Relaxed structures from a DFT study of N on an outer site of S in free-standing monolayer TiS3

They can include metastable forms and reference structures, such as a clean host or a free molecule. Learned potentials proposed many of the starting structures, and made any amorphous part.

A slab (NS143Ti48, charge +1), relaxed in HSE06:
192
Lattice="20.373 0 0 0 20.0266 0 0 0 22" pbc="T T F"
S 6.802 1.506 8.139
S 10.19 1.498 8.144
S 13.579 1.498 8.144
S 16.967 1.505 8.139
S 10.19 3.523 8.144
S 13.579 3.523 8.144
S 10.19 16.486 8.146
S 13.578 16.486 8.146
S 6.799 18.499 8.137
S 10.189 18.511 8.144
S 13.579 18.511 8.144
S 16.969 18.499 8.137
S 0.008 1.483 8.188
S 3.388 1.483 8.188
S 0.007 3.506 8.183
S 3.388 3.507 8.183
S 6.799 3.53 8.151
S 16.97 3.53 8.151
S 0.004 6.489 8.192
S 3.392 6.489 8.192
S 6.784 6.498 8.18
S 10.184 6.5 8.17
S 13.585 6.5 8.17
S 16.985 6.498 8.18
S 0.004 8.512 8.192
S 3.392 8.512 8.192
S 6.782 8.521 8.184
S 10.183 8.523 8.172
S 13.585 8.523 8.172
S 16.987 8.521 8.184
S 0.003 11.493 8.191
S 3.393 11.493 8.191
S 6.784 11.487 8.186
S 10.184 11.488 8.174
S 13.585 11.488 8.174
S 16.985 11.487 8.186
S 0.005 13.516 8.195
S 3.391 13.516 8.195
S 6.783 13.51 8.181
S 10.183 13.512 8.173
S 13.585 13.512 8.173
S 16.986 13.51 8.181
S 0.004 16.493 8.18
S 3.391 16.493 8.181
S 6.801 16.474 8.154
S 16.967 16.474 8.154
S 0.013 18.516 8.19
S 3.382 18.516 8.191
Ti 5.125 2.51 9.635
Ti 8.505 2.513 9.632
Ti 11.884 2.509 9.63
Ti 15.263 2.512 9.632
Ti 18.644 2.51 9.636
Ti 5.12 17.488 9.638
Ti 8.503 17.495 9.634
Ti 11.884 17.5 9.632
Ti 15.265 17.495 9.634
Ti 18.648 17.488 9.637
Ti 1.698 2.518 9.684
Ti 1.698 7.502 9.678
Ti 5.092 7.503 9.675
Ti 8.489 7.51 9.659
Ti 11.884 7.511 9.654
Ti 15.28 7.51 9.659
Ti 18.677 7.502 9.675
Ti 1.698 12.502 9.681
Ti 5.091 12.503 9.676
Ti 8.488 12.501 9.661
Ti 11.884 12.502 9.656
Ti 15.28 12.501 9.661
Ti 18.678 12.503 9.676
Ti 1.698 17.474 9.697
S 5.197 -0.001 10.483
S 18.572 -0.001 10.485
S 8.492 5.005 10.545
S 11.884 5.005 10.54
S 15.276 5.004 10.545
S 8.492 15.007 10.548
S 11.884 15.007 10.544
S 15.277 15.007 10.548
S 1.698 19.975 10.536
S 8.51 20.019 10.511
S 11.884 20.02 10.509
S 15.258 20.019 10.511
S 1.698 4.97 10.574
S 5.095 4.993 10.559
S 18.673 4.993 10.559
S 1.698 10.001 10.575
S 5.088 10.001 10.573
S 8.486 10.005 10.562
S 11.884 10.006 10.557
S 15.282 10.005 10.562
S 18.68 10.001 10.573
S 1.698 15.03 10.579
S 5.094 15.014 10.562
S 18.674 15.014 10.562
S 3.436 2.477 11.417
S 6.814 2.5 11.4
S 10.193 2.5 11.393
S 13.575 2.5 11.393
S 16.955 2.5 11.4
S 20.333 2.477 11.418
S 0.005 7.485 11.438
S 3.391 7.485 11.438
S 6.794 7.499 11.424
S 10.188 7.504 11.415
S 13.581 7.504 11.415
S 16.975 7.499 11.424
S 0.003 12.515 11.439
S 3.392 12.515 11.439
S 6.793 12.509 11.426
S 10.188 12.508 11.417
S 13.581 12.508 11.417
S 16.975 12.509 11.425
S 3.442 17.531 11.416
S 6.813 17.514 11.4
S 10.193 17.514 11.394
S 13.575 17.514 11.393
S 16.955 17.514 11.4
S 20.326 17.531 11.416
Ti 3.645 0.027 12.237
Ti 20.125 0.027 12.24
Ti 6.88 0.01 12.286
Ti 10.211 0.001 12.276
Ti 13.558 0.002 12.276
Ti 16.889 0.01 12.286
Ti 3.403 4.977 12.331
Ti 6.802 5.004 12.309
Ti 10.191 5.007 12.301
Ti 13.577 5.007 12.301
Ti 16.966 5.004 12.31
Ti 20.366 4.977 12.331
Ti 0.001 10.002 12.334
Ti 3.395 10.002 12.334
Ti 6.792 10.005 12.325
Ti 10.188 10.006 12.317
Ti 13.581 10.006 12.317
Ti 16.976 10.005 12.325
Ti 3.4 15.027 12.336
Ti 6.799 15.011 12.313
Ti 10.19 15.008 12.304
Ti 13.578 15.008 12.304
Ti 16.969 15.011 12.313
Ti 20.368 15.027 12.336
N 1.699 0.27 12.371
S 1.693 19.098 13.599
S 5.114 1.021 13.815
S 8.516 1.01 13.786
S 11.884 1.009 13.774
S 15.252 1.01 13.786
S 18.654 1.021 13.816
S 1.698 3.883 13.752
S 5.111 3.984 13.81
S 8.499 3.988 13.787
S 11.884 3.989 13.784
S 15.269 3.988 13.787
S 18.658 3.984 13.81
S 5.098 6.007 13.796
S 8.494 6.011 13.795
S 11.884 6.013 13.791
S 15.274 6.011 13.795
S 18.671 6.007 13.796
S 1.698 8.977 13.805
S 5.097 8.993 13.816
S 8.493 8.993 13.805
S 11.884 8.994 13.802
S 15.276 8.993 13.805
S 18.672 8.993 13.816
S 1.698 11.003 13.829
S 5.096 11.016 13.812
S 8.491 11.017 13.806
S 11.884 11.018 13.802
S 15.277 11.017 13.806
S 18.673 11.017 13.812
S 1.698 14.046 13.831
S 5.103 14.006 13.804
S 8.496 14.001 13.795
S 11.884 14.001 13.792
S 15.272 14.001 13.795
S 18.665 14.007 13.804
S 5.102 16.03 13.811
S 8.495 16.025 13.793
S 11.884 16.025 13.789
S 15.274 16.025 13.793
S 18.666 16.03 13.811
S 1.698 16.082 13.785
S 5.205 19.022 13.783
S 8.544 19.01 13.764
S 11.884 19.01 13.761
S 15.224 19.01 13.764
S 18.562 19.022 13.785
S 1.698 5.909 13.863

A slab (NS143Ti48, net moment 1 μB), relaxed in HSE06:
192
Lattice="20.373 0 0 0 20.0266 0 0 0 22" pbc="T T F"
S 3.399 1.486 8.09
S 6.797 1.479 8.117
S 10.188 1.477 8.133
S 13.581 1.477 8.133
S 16.972 1.479 8.118
S 20.369 1.486 8.09
S 3.403 3.512 8.081
S 6.802 3.504 8.112
S 10.19 3.501 8.13
S 13.579 3.502 8.131
S 16.966 3.504 8.112
S 20.365 3.512 8.081
S 0 6.49 8.127
S 3.395 6.49 8.127
S 6.788 6.489 8.13
S 10.185 6.488 8.129
S 13.583 6.488 8.13
S 16.98 6.489 8.13
S -0.001 8.516 8.129
S 3.396 8.515 8.129
S 6.79 8.514 8.131
S 10.186 8.513 8.131
S 13.582 8.513 8.131
S 16.978 8.514 8.132
S -0.002 11.488 8.133
S 3.397 11.488 8.133
S 6.792 11.496 8.134
S 10.187 11.499 8.136
S 13.582 11.499 8.136
S 16.977 11.496 8.134
S 0.001 13.513 8.133
S 3.394 13.513 8.132
S 6.787 13.521 8.137
S 10.185 13.524 8.136
S 13.584 13.524 8.136
S 16.981 13.521 8.137
S 3.412 16.484 8.091
S 6.8 16.507 8.125
S 10.189 16.507 8.14
S 13.58 16.507 8.141
S 16.969 16.507 8.125
S 20.357 16.484 8.091
S 3.402 18.51 8.094
S 6.789 18.532 8.133
S 10.186 18.531 8.137
S 13.585 18.532 8.138
S 16.981 18.532 8.134
S 20.367 18.51 8.094
Ti 1.697 2.5 9.567
Ti 5.084 2.492 9.586
Ti 8.483 2.489 9.611
Ti 11.884 2.489 9.619
Ti 15.286 2.489 9.612
Ti 18.684 2.492 9.587
Ti 1.697 7.501 9.613
Ti 5.088 7.498 9.617
Ti 8.486 7.499 9.615
Ti 11.884 7.499 9.616
Ti 15.282 7.499 9.616
Ti 18.68 7.498 9.617
Ti 1.698 12.501 9.618
Ti 5.09 12.506 9.622
Ti 8.486 12.51 9.621
Ti 11.884 12.512 9.622
Ti 15.283 12.511 9.622
Ti 18.679 12.506 9.622
Ti 1.698 17.497 9.565
Ti 5.079 17.517 9.604
Ti 8.481 17.522 9.621
Ti 11.885 17.522 9.625
Ti 15.288 17.522 9.621
Ti 18.69 17.518 9.605
S 1.698 19.969 10.415
S 5.072 0.006 10.504
S 18.697 0.005 10.505
S 1.697 5.001 10.487
S 5.091 4.998 10.499
S 8.488 4.998 10.509
S 11.884 4.998 10.513
S 15.28 4.998 10.51
S 18.677 4.999 10.499
S 1.698 10.001 10.518
S 5.091 10.001 10.518
S 8.487 10.005 10.516
S 11.884 10.005 10.516
S 15.282 10.005 10.517
S 18.678 10.002 10.519
S 1.698 14.995 10.497
S 5.093 15.008 10.508
S 8.487 15.013 10.518
S 11.885 15.014 10.521
S 15.282 15.013 10.519
S 18.676 15.009 10.509
S 8.481 20.02 10.523
S 11.885 20.019 10.527
S 15.288 20.02 10.523
S 0.013 2.509 11.32
S 3.382 2.509 11.319
S 0.021 17.501 11.339
S 3.375 17.5 11.339
S 6.775 2.498 11.352
S 10.181 2.495 11.367
S 13.587 2.495 11.368
S 16.994 2.498 11.353
S 0.007 7.494 11.37
S 3.389 7.493 11.37
S 6.788 7.5 11.368
S 10.185 7.501 11.368
S 13.583 7.502 11.368
S 16.98 7.5 11.368
S 0.005 12.506 11.374
S 3.391 12.505 11.374
S 6.788 12.507 11.373
S 10.185 12.509 11.374
S 13.584 12.509 11.374
S 16.981 12.507 11.373
S 6.773 17.517 11.362
S 10.182 17.517 11.374
S 13.588 17.517 11.375
S 16.996 17.517 11.363
Ti 0.127 0.018 12.295
Ti 3.269 0.018 12.293
Ti 6.731 0.001 12.259
Ti 17.038 0.001 12.26
Ti 0.013 4.954 12.252
Ti 3.382 4.953 12.251
Ti 6.781 4.987 12.257
Ti 10.182 4.995 12.265
Ti 13.585 4.995 12.265
Ti 16.987 4.988 12.257
Ti 0.002 9.998 12.271
Ti 3.393 9.998 12.27
Ti 6.789 10.002 12.27
Ti 10.185 10.004 12.269
Ti 13.583 10.004 12.269
Ti 16.98 10.002 12.27
Ti 0.008 15.034 12.255
Ti 3.389 15.034 12.255
Ti 6.782 15.022 12.267
Ti 10.183 15.017 12.273
Ti 13.586 15.018 12.273
Ti 16.987 15.022 12.267
Ti 10.171 20.021 12.275
Ti 13.598 20.022 12.276
N 1.698 0.769 13.187
S 8.463 1.008 13.748
S 15.306 1.008 13.749
S 1.698 3.865 13.689
S 5.095 3.964 13.742
S 8.487 3.979 13.744
S 11.884 3.983 13.748
S 15.281 3.979 13.744
S 18.672 3.965 13.743
S 5.077 5.989 13.732
S 8.478 6.003 13.747
S 15.29 6.004 13.747
S 18.691 5.99 13.732
S 5.085 14.015 13.745
S 18.685 14.015 13.746
S 5.088 16.041 13.746
S 18.681 16.041 13.746
S 1.698 16.098 13.696
S 5.05 19.019 13.749
S 8.46 19.012 13.745
S 15.308 19.012 13.746
S 5.038 1.015 13.751
S 11.885 1.007 13.757
S 18.732 1.015 13.752
S 1.698 5.899 13.778
S 11.884 6.007 13.75
S 1.698 8.98 13.751
S 5.094 8.987 13.757
S 8.489 8.99 13.754
S 11.884 8.991 13.753
S 15.279 8.99 13.754
S 18.674 8.988 13.757
S 1.698 11.007 13.758
S 5.092 11.013 13.755
S 8.487 11.015 13.755
S 11.884 11.016 13.755
S 15.281 11.015 13.755
S 18.677 11.013 13.755
S 8.482 14.006 13.754
S 11.885 14.004 13.757
S 15.287 14.006 13.754
S 1.698 14.068 13.78
S 8.485 16.031 13.754
S 11.884 16.029 13.757
S 15.284 16.031 13.755
S 11.884 19.01 13.758
S 18.718 19.019 13.751
S 1.699 19.247 13.919

A slab (NS143Ti48, net moment 1 μB), relaxed in HSE06:
192
Lattice="20.373 0 0 0 20.0266 0 0 0 22" pbc="T T F"
S 3.403 1.485 8.074
S 6.804 1.488 8.094
S 10.191 1.483 8.113
S 13.578 1.483 8.113
S 16.964 1.488 8.094
S 20.366 1.485 8.074
S 3.398 3.51 8.087
S 6.802 3.513 8.1
S 10.19 3.508 8.111
S 13.578 3.508 8.111
S 16.967 3.513 8.1
S 20.37 3.51 8.087
S 0.002 6.489 8.126
S 3.394 6.489 8.126
S 6.786 6.492 8.125
S 10.185 6.492 8.122
S 13.584 6.492 8.122
S 16.982 6.492 8.125
S 0.002 8.514 8.131
S 3.394 8.514 8.131
S 6.786 8.517 8.129
S 10.185 8.517 8.123
S 13.583 8.517 8.123
S 16.982 8.517 8.129
S 0.002 11.49 8.141
S 3.394 11.49 8.141
S 6.786 11.495 8.134
S 10.185 11.495 8.13
S 13.584 11.495 8.13
S 16.983 11.495 8.134
S 0.002 13.515 8.134
S 3.394 13.515 8.134
S 6.786 13.519 8.135
S 10.184 13.52 8.129
S 13.584 13.52 8.129
S 16.983 13.519 8.135
S 3.404 16.488 8.117
S 6.792 16.499 8.12
S 10.187 16.499 8.121
S 13.581 16.499 8.121
S 16.977 16.499 8.12
S 20.364 16.488 8.117
S 3.405 18.513 8.091
S 6.793 18.523 8.119
S 10.187 18.524 8.118
S 13.582 18.524 8.118
S 16.976 18.523 8.119
S 20.363 18.513 8.092
Ti 1.698 2.483 9.563
Ti 5.096 2.494 9.571
Ti 8.49 2.497 9.595
Ti 11.884 2.496 9.601
Ti 15.278 2.497 9.595
Ti 18.673 2.494 9.571
Ti 1.698 7.496 9.616
Ti 5.088 7.497 9.616
Ti 8.486 7.502 9.61
Ti 11.884 7.503 9.608
Ti 15.282 7.502 9.61
Ti 18.68 7.497 9.616
Ti 1.698 12.506 9.625
Ti 5.089 12.507 9.624
Ti 8.486 12.507 9.617
Ti 11.884 12.508 9.614
Ti 15.282 12.507 9.617
Ti 18.679 12.507 9.624
Ti 1.698 17.518 9.574
Ti 5.093 17.519 9.602
Ti 8.49 17.513 9.606
Ti 11.884 17.514 9.607
Ti 15.278 17.513 9.606
Ti 18.675 17.519 9.602
S 1.698 19.985 10.406
S 5.107 0.007 10.465
S 18.661 0.007 10.465
S 1.698 4.98 10.487
S 5.092 4.989 10.491
S 8.49 4.998 10.495
S 11.884 5 10.498
S 15.279 4.998 10.496
S 18.676 4.989 10.491
S 1.698 9.999 10.517
S 5.09 10.001 10.515
S 8.486 10.004 10.51
S 11.884 10.006 10.507
S 15.282 10.004 10.51
S 18.679 10.001 10.515
S 1.698 15.012 10.508
S 5.09 15.019 10.51
S 8.487 15.013 10.507
S 11.884 15.013 10.507
S 15.281 15.013 10.507
S 18.679 15.019 10.51
S 8.491 20.02 10.492
S 11.884 20.019 10.497
S 15.277 20.02 10.492
S -0.001 2.476 11.32
S 3.397 2.476 11.32
S 6.786 2.494 11.343
S 16.982 2.494 11.343
S 10.185 2.496 11.355
S 13.583 2.496 11.355
S 0.006 7.484 11.375
S 3.39 7.484 11.375
S 6.79 7.496 11.367
S 10.186 7.501 11.364
S 13.582 7.501 11.364
S 16.979 7.496 11.367
S 0.003 12.509 11.383
S 3.392 12.509 11.383
S 6.79 12.509 11.375
S 10.186 12.509 11.371
S 13.582 12.509 11.371
S 16.978 12.509 11.375
S 0.015 17.527 11.36
S 3.381 17.527 11.36
S 6.787 17.521 11.358
S 10.186 17.518 11.363
S 13.583 17.518 11.363
S 16.981 17.521 11.358
Ti 6.787 0.009 12.238
Ti 16.982 0.009 12.238
Ti 0.006 4.951 12.247
Ti 3.389 4.951 12.247
Ti 6.788 4.988 12.248
Ti 16.981 4.988 12.249
Ti 3.404 20.009 12.218
Ti 20.365 20.009 12.218
Ti 10.185 0.002 12.252
Ti 13.583 0.002 12.252
Ti 10.186 4.999 12.253
Ti 13.583 4.999 12.253
Ti 0.001 9.993 12.272
Ti 3.394 9.993 12.272
Ti 6.79 10 12.268
Ti 10.186 10.004 12.263
Ti 13.582 10.004 12.263
Ti 16.979 9.999 12.268
Ti 0.003 15.023 12.266
Ti 3.393 15.023 12.266
Ti 6.789 15.018 12.263
Ti 10.186 15.015 12.262
Ti 13.582 15.015 12.262
Ti 16.979 15.018 12.263
N 1.698 0.596 13.082
S 5.021 0.999 13.743
S 8.468 1.012 13.739
S 11.884 1.01 13.743
S 15.301 1.012 13.739
S 18.748 0.999 13.743
S 1.698 3.858 13.674
S 5.102 3.959 13.735
S 8.492 3.98 13.735
S 11.884 3.985 13.737
S 15.276 3.98 13.735
S 18.666 3.959 13.735
S 5.08 5.983 13.73
S 8.481 6.005 13.738
S 11.884 6.009 13.741
S 15.288 6.005 13.738
S 18.688 5.983 13.73
S 1.698 8.969 13.749
S 11.884 8.991 13.749
S 11.884 11.016 13.75
S 5.094 14.002 13.742
S 8.488 14.005 13.749
S 11.884 14.003 13.748
S 15.28 14.005 13.749
S 18.674 14.002 13.742
S 8.488 16.03 13.749
S 11.884 16.028 13.749
S 15.281 16.03 13.749
S 1.698 16.076 13.714
S 5.117 19.004 13.704
S 8.49 19.015 13.725
S 11.884 19.012 13.734
S 15.278 19.015 13.725
S 18.651 19.004 13.704
S 1.698 5.887 13.786
S 5.096 8.98 13.754
S 8.491 8.989 13.751
S 15.277 8.989 13.751
S 18.672 8.98 13.754
S 1.698 10.996 13.765
S 5.092 11.006 13.759
S 8.488 11.014 13.751
S 15.28 11.014 13.751
S 18.676 11.006 13.759
S 1.698 14.048 13.786
S 5.09 16.027 13.761
S 18.679 16.027 13.761
S 1.698 19.22 13.926

A slab (NS143Ti48, charge -1), relaxed in HSE06:
192
Lattice="20.373 0 0 0 20.0266 0 0 0 22" pbc="T T F"
S 3.4 1.483 8.085
S 6.797 1.476 8.115
S 10.188 1.474 8.131
S 13.58 1.474 8.131
S 16.971 1.476 8.115
S 20.369 1.483 8.085
S 3.404 3.51 8.078
S 6.802 3.502 8.111
S 10.19 3.5 8.129
S 13.579 3.5 8.129
S 16.966 3.502 8.111
S 20.364 3.51 8.078
S 0 6.487 8.122
S 3.395 6.487 8.122
S 6.788 6.485 8.126
S 10.186 6.485 8.125
S 13.583 6.485 8.125
S 16.981 6.485 8.126
S -0.001 8.513 8.123
S 3.397 8.513 8.123
S 6.79 8.511 8.126
S 10.187 8.511 8.126
S 13.582 8.511 8.126
S 16.978 8.511 8.126
S -0.002 11.486 8.127
S 3.398 11.486 8.127
S 6.792 11.494 8.127
S 10.187 11.497 8.129
S 13.582 11.497 8.129
S 16.977 11.494 8.127
S 0.001 13.512 8.124
S 3.395 13.512 8.124
S 6.788 13.52 8.129
S 10.185 13.523 8.128
S 13.584 13.523 8.128
S 16.981 13.52 8.129
S 3.411 16.483 8.087
S 6.8 16.506 8.12
S 10.189 16.506 8.135
S 13.58 16.506 8.135
S 16.969 16.506 8.12
S 20.357 16.483 8.087
S 3.401 18.51 8.091
S 6.787 18.531 8.13
S 10.185 18.531 8.133
S 13.584 18.531 8.133
S 16.981 18.531 8.13
S 20.367 18.51 8.091
Ti 1.698 2.497 9.563
Ti 5.083 2.487 9.587
Ti 8.482 2.486 9.613
Ti 11.884 2.486 9.62
Ti 15.287 2.486 9.613
Ti 18.685 2.487 9.587
Ti 1.698 7.498 9.611
Ti 5.088 7.495 9.615
Ti 8.486 7.496 9.613
Ti 11.884 7.496 9.613
Ti 15.283 7.496 9.613
Ti 18.681 7.495 9.615
Ti 1.698 12.501 9.613
Ti 5.089 12.505 9.617
Ti 8.486 12.509 9.616
Ti 11.884 12.511 9.617
Ti 15.283 12.509 9.616
Ti 18.68 12.505 9.617
Ti 1.698 17.495 9.565
Ti 5.078 17.516 9.604
Ti 8.48 17.521 9.619
Ti 11.884 17.521 9.623
Ti 15.288 17.521 9.619
Ti 18.69 17.516 9.604
S 1.698 19.973 10.407
S 5.073 0.004 10.498
S 18.695 0.004 10.498
S 1.698 5 10.478
S 5.092 4.996 10.492
S 8.489 4.996 10.503
S 11.884 4.996 10.508
S 15.28 4.996 10.503
S 18.676 4.996 10.492
S 1.698 9.999 10.506
S 5.092 9.999 10.508
S 8.488 10.003 10.507
S 11.884 10.003 10.506
S 15.281 10.003 10.507
S 18.677 9.999 10.508
S 1.698 14.992 10.484
S 5.094 15.006 10.497
S 8.488 15.011 10.508
S 11.884 15.011 10.512
S 15.281 15.011 10.508
S 18.675 15.006 10.497
S 8.482 20.018 10.517
S 11.884 20.017 10.522
S 15.286 20.018 10.517
S 0.015 2.505 11.322
S 3.381 2.505 11.322
S 0.021 17.498 11.341
S 3.375 17.498 11.341
S 6.776 2.495 11.354
S 10.182 2.494 11.369
S 13.587 2.494 11.369
S 16.993 2.495 11.354
S 0.006 7.492 11.369
S 3.39 7.492 11.369
S 6.789 7.498 11.366
S 10.186 7.5 11.366
S 13.583 7.5 11.366
S 16.98 7.498 11.366
S 0.004 12.503 11.371
S 3.392 12.503 11.371
S 6.789 12.505 11.369
S 10.186 12.507 11.369
S 13.583 12.507 11.369
S 16.98 12.505 11.369
S 6.774 17.515 11.362
S 10.182 17.514 11.373
S 13.587 17.514 11.373
S 16.994 17.515 11.362
Ti 0.014 4.951 12.244
Ti 3.382 4.951 12.244
Ti 0.008 15.034 12.245
Ti 3.388 15.034 12.245
Ti 0.128 0.011 12.291
Ti 3.267 0.011 12.291
Ti 6.73 -0.002 12.255
Ti 17.038 -0.002 12.255
Ti 6.78 4.985 12.251
Ti 10.182 4.993 12.26
Ti 13.586 4.993 12.26
Ti 16.988 4.985 12.251
Ti 0.002 9.996 12.261
Ti 3.393 9.996 12.261
Ti 6.788 10 12.261
Ti 10.185 10.002 12.259
Ti 13.583 10.002 12.259
Ti 16.98 10 12.261
Ti 6.781 15.02 12.257
Ti 10.183 15.015 12.264
Ti 13.586 15.015 12.264
Ti 16.987 15.02 12.257
Ti 10.17 20.019 12.27
Ti 13.598 20.019 12.27
N 1.698 0.763 13.185
S 5.036 1.012 13.749
S 8.462 1.005 13.747
S 15.306 1.005 13.747
S 18.733 1.012 13.749
S 1.698 3.863 13.685
S 5.095 3.962 13.74
S 8.487 3.977 13.742
S 11.884 3.981 13.746
S 15.281 3.977 13.742
S 18.673 3.962 13.74
S 5.077 5.988 13.727
S 8.478 6.003 13.744
S 11.884 6.007 13.747
S 15.29 6.003 13.744
S 18.692 5.988 13.727
S 1.698 8.978 13.744
S 8.49 8.988 13.748
S 11.884 8.989 13.747
S 15.279 8.988 13.748
S 5.092 11.012 13.748
S 8.488 11.014 13.748
S 11.884 11.015 13.747
S 15.281 11.014 13.748
S 18.677 11.012 13.748
S 5.084 14.012 13.738
S 8.482 14.003 13.747
S 15.287 14.003 13.747
S 18.684 14.012 13.738
S 5.088 16.039 13.739
S 8.485 16.029 13.748
S 15.283 16.029 13.748
S 18.681 16.039 13.739
S 1.698 16.096 13.689
S 8.462 19.008 13.743
S 15.306 19.008 13.743
S 11.884 1.005 13.755
S 1.698 5.899 13.774
S 5.095 8.986 13.75
S 18.674 8.986 13.75
S 1.698 11.006 13.751
S 11.884 14.001 13.75
S 1.698 14.065 13.772
S 11.884 16.026 13.751
S 5.053 19.015 13.75
S 11.884 19.007 13.754
S 18.715 19.015 13.751
S 1.698 19.242 13.922

A slab (NS143Ti48, charge +1), relaxed in r2SCAN+rVV10:
192
Lattice="20.407 0 0 0 20.027 0 0 0 22" pbc="T T F"
S 0.003 1.475 8.147
S 3.398 1.475 8.147
S 6.819 1.5 8.113
S 10.208 1.49 8.13
S 13.6 1.49 8.13
S 16.99 1.499 8.114
S 6.812 3.534 8.13
S 10.207 3.524 8.129
S 13.601 3.524 8.129
S 16.996 3.534 8.13
S 6.802 16.479 8.148
S 10.204 16.486 8.137
S 13.604 16.486 8.137
S 17.006 16.479 8.149
S 6.811 18.512 8.132
S 10.206 18.52 8.134
S 13.602 18.52 8.134
S 16.997 18.512 8.133
S 0.009 3.507 8.156
S 3.392 3.507 8.156
S 0.003 6.483 8.174
S 3.398 6.483 8.174
S 6.795 6.495 8.162
S 10.201 6.496 8.155
S 13.607 6.496 8.155
S 17.013 6.495 8.162
S 0.004 8.515 8.177
S 3.397 8.515 8.177
S 6.793 8.527 8.169
S 10.2 8.529 8.156
S 13.608 8.529 8.156
S 17.015 8.527 8.169
S 0.004 11.49 8.184
S 3.397 11.49 8.184
S 6.794 11.487 8.174
S 10.2 11.488 8.162
S 13.608 11.488 8.163
S 17.015 11.487 8.174
S 0.005 13.523 8.184
S 3.397 13.523 8.184
S 6.794 13.519 8.172
S 10.2 13.521 8.162
S 13.608 13.521 8.162
S 17.014 13.519 8.172
S 0.004 16.491 8.186
S 3.397 16.491 8.186
S 0.004 18.523 8.156
S 3.397 18.522 8.156
Ti 5.126 2.507 9.618
Ti 8.516 2.51 9.628
Ti 11.904 2.507 9.63
Ti 15.292 2.51 9.628
Ti 18.681 2.507 9.619
Ti 5.124 17.505 9.647
Ti 8.516 17.501 9.639
Ti 11.904 17.505 9.635
Ti 15.292 17.501 9.639
Ti 18.684 17.505 9.647
Ti 1.7 2.492 9.67
Ti 1.701 7.496 9.677
Ti 5.099 7.5 9.672
Ti 8.502 7.509 9.657
Ti 11.904 7.511 9.652
Ti 15.306 7.509 9.657
Ti 18.709 7.5 9.672
Ti 1.701 12.506 9.686
Ti 5.099 12.505 9.68
Ti 8.502 12.504 9.664
Ti 11.904 12.505 9.659
Ti 15.306 12.504 9.664
Ti 18.71 12.505 9.68
Ti 1.7 17.509 9.684
S 5.18 0.006 10.474
S 18.628 0.006 10.475
S 5.103 4.99 10.549
S 8.506 5.004 10.54
S 11.904 5.005 10.537
S 15.302 5.003 10.54
S 18.705 4.99 10.55
S 11.904 15.012 10.547
S 1.7 19.987 10.498
S 8.516 20.021 10.513
S 11.904 20.021 10.513
S 15.291 20.021 10.513
S 1.701 4.966 10.563
S 1.701 9.999 10.576
S 5.096 10.001 10.573
S 8.5 10.007 10.561
S 11.904 10.008 10.556
S 15.308 10.007 10.561
S 18.712 10.001 10.573
S 1.701 15.029 10.584
S 5.099 15.02 10.569
S 8.504 15.011 10.552
S 15.305 15.011 10.552
S 18.709 15.02 10.569
S 3.439 2.469 11.409
S 6.818 2.497 11.404
S 10.208 2.5 11.403
S 13.6 2.5 11.403
S 16.99 2.497 11.404
S 20.369 2.469 11.409
S 0.006 7.479 11.447
S 3.396 7.479 11.447
S 6.804 7.498 11.432
S 10.205 7.505 11.424
S 13.604 7.505 11.424
S 17.004 7.498 11.432
S 6.804 12.511 11.439
S 10.205 12.51 11.43
S 13.604 12.51 11.43
S 17.005 12.511 11.439
S 3.426 17.537 11.442
S 6.819 17.519 11.415
S 10.209 17.519 11.409
S 13.599 17.519 11.409
S 16.989 17.519 11.415
S 20.383 17.537 11.442
S 0.003 12.513 11.455
S 3.398 12.513 11.455
Ti 3.613 20.022 12.231
Ti 20.195 20.022 12.232
Ti 6.876 0.018 12.294
Ti 10.223 0.011 12.291
Ti 13.585 0.011 12.291
Ti 16.932 0.018 12.295
Ti 3.406 4.96 12.33
Ti 6.811 4.999 12.313
Ti 10.207 5.007 12.308
Ti 13.601 5.008 12.308
Ti 16.997 4.999 12.314
Ti 20.403 4.96 12.33
Ti 0.001 9.993 12.345
Ti 3.401 9.993 12.345
Ti 6.803 10.002 12.335
Ti 10.204 10.007 12.327
Ti 13.604 10.007 12.327
Ti 17.005 10.002 12.335
Ti 6.81 15.013 12.328
Ti 10.207 15.013 12.318
Ti 13.601 15.013 12.318
Ti 16.998 15.013 12.328
Ti 3.406 15.017 12.35
Ti 20.402 15.017 12.351
N 1.701 0.366 12.724
S 5.061 1.012 13.835
S 8.505 1.02 13.815
S 11.904 1.019 13.805
S 15.302 1.019 13.816
S 18.746 1.012 13.836
S 1.701 3.847 13.755
S 5.124 3.969 13.824
S 8.515 3.981 13.804
S 11.904 3.985 13.804
S 15.293 3.981 13.805
S 18.684 3.969 13.824
S 5.1 6.001 13.812
S 8.503 6.014 13.816
S 11.904 6.018 13.813
S 15.305 6.014 13.816
S 18.709 6.001 13.812
S 1.701 8.958 13.827
S 5.107 8.98 13.839
S 8.508 8.987 13.828
S 11.904 8.989 13.824
S 15.3 8.987 13.828
S 18.701 8.98 13.839
S 5.103 11.014 13.838
S 8.504 11.02 13.83
S 11.904 11.023 13.826
S 15.304 11.02 13.83
S 18.706 11.014 13.838
S 5.116 13.995 13.83
S 8.512 14 13.822
S 11.904 14 13.818
S 15.296 14 13.822
S 18.692 13.995 13.83
S 5.104 16.029 13.845
S 8.506 16.033 13.823
S 11.904 16.034 13.818
S 15.303 16.033 13.823
S 18.704 16.029 13.845
S 1.701 16.072 13.818
S 5.217 19.007 13.789
S 8.557 19.011 13.782
S 11.904 19.011 13.783
S 15.25 19.011 13.782
S 18.589 19.007 13.789
S 1.698 19.148 13.794
S 1.701 5.883 13.887
S 1.701 10.995 13.856
S 1.701 14.032 13.866
